Relaxed crystal structures

SiSe2 (I41/acd), relaxed in r2SCAN:
{"group": "I4_1/acd", "origin": 2, "cell": {"a": 11.838, "c": 19.13}, "sites": [["Si", "32g", 0.3751, 0.3318, 0.0607], ["Se", "16d", 0.5, 0.25, -0.0154], ["Se", "32g", 0.2752, 0.2069, 0.1262], ["Se", "16e", 0.25, 0.4415, 0]]}

SiSe2 (P21/c), relaxed in r2SCAN:
{"group": "P2_1/c", "cell": {"a": 6.943, "b": 16.619, "c": 12.665, "beta": 91.04}, "sites": [["Si", "4e", 0.1526, 0.157, 0.2806], ["Si", "4e", 0.1713, 0.5041, 0.2849], ["Si", "4e", 0.3297, 0.1511, 0.7226], ["Si", "4e", 0.346, 0.6934, 0.2208], ["Se", "4e", 0.0949, 0.6745, 0.1042], ["Se", "4e", 0.1514, 0.0307, 0.209], ["Se", "4e", 0.1543, 0.2467, 0.145], ["Se", "4e", 0.2217, 0.1093, 0.8833], ["Se", "4e", 0.2812, 0.0374, 0.6244], ["Se", "4e", 0.3437, 0.6078, 0.3612], ["Se", "4e", 0.348, 0.6782, 0.7855], ["Se", "4e", 0.4079, 0.1733, 0.3949]]}

Si4TeSe7 (P2), relaxed in r2SCAN:
{"group": "P2", "cell": {"a": 6.015, "b": 5.93, "c": 9.266, "beta": 88.76}, "sites": [["Si", "2e", 0.2616, 0.99, 0.1316], ["Si", "2e", 0.2541, 0.4878, 0.3788], ["Te", "1a", 0, 0.2414, 0], ["Se", "1c", 0.5, 0.7642, 0], ["Se", "1d", 0.5, 0.71, 0.5], ["Se", "1b", 0, 0.2659, 0.5], ["Se", "2e", 0.4793, 0.2382, 0.2563], ["Se", "2e", 0.039, 0.7419, 0.2579]]}

SiSe2 (Pna21), relaxed in r2SCAN:
{"group": "Pna2_1", "cell": {"a": 6.215, "b": 8.256, "c": 6.139}, "sites": [["Si", "4a", 0.0691, 0.1246, 0.375], ["Se", "4a", 0.0471, 0.1201, 0.0005], ["Se", "4a", 0.0808, 0.6394, 0.9945]]}

SiSe2 (Ibam), relaxed in r2SCAN:
{"group": "Ibam", "cell": {"a": 10.007, "b": 6.239, "c": 5.878}, "sites": [["Si", "4a", 0, 0, 0.25], ["Se", "8j", 0.1205, 0.203, 0]]}

SiSe2 (I-43m), relaxed in r2SCAN:
{"group": "I-43m", "cell": {"a": 10.569}, "sites": [["Si", "12d", 0.25, 0.5, 0], ["Se", "24g", 0.1355, 0.1355, 0.376]]}
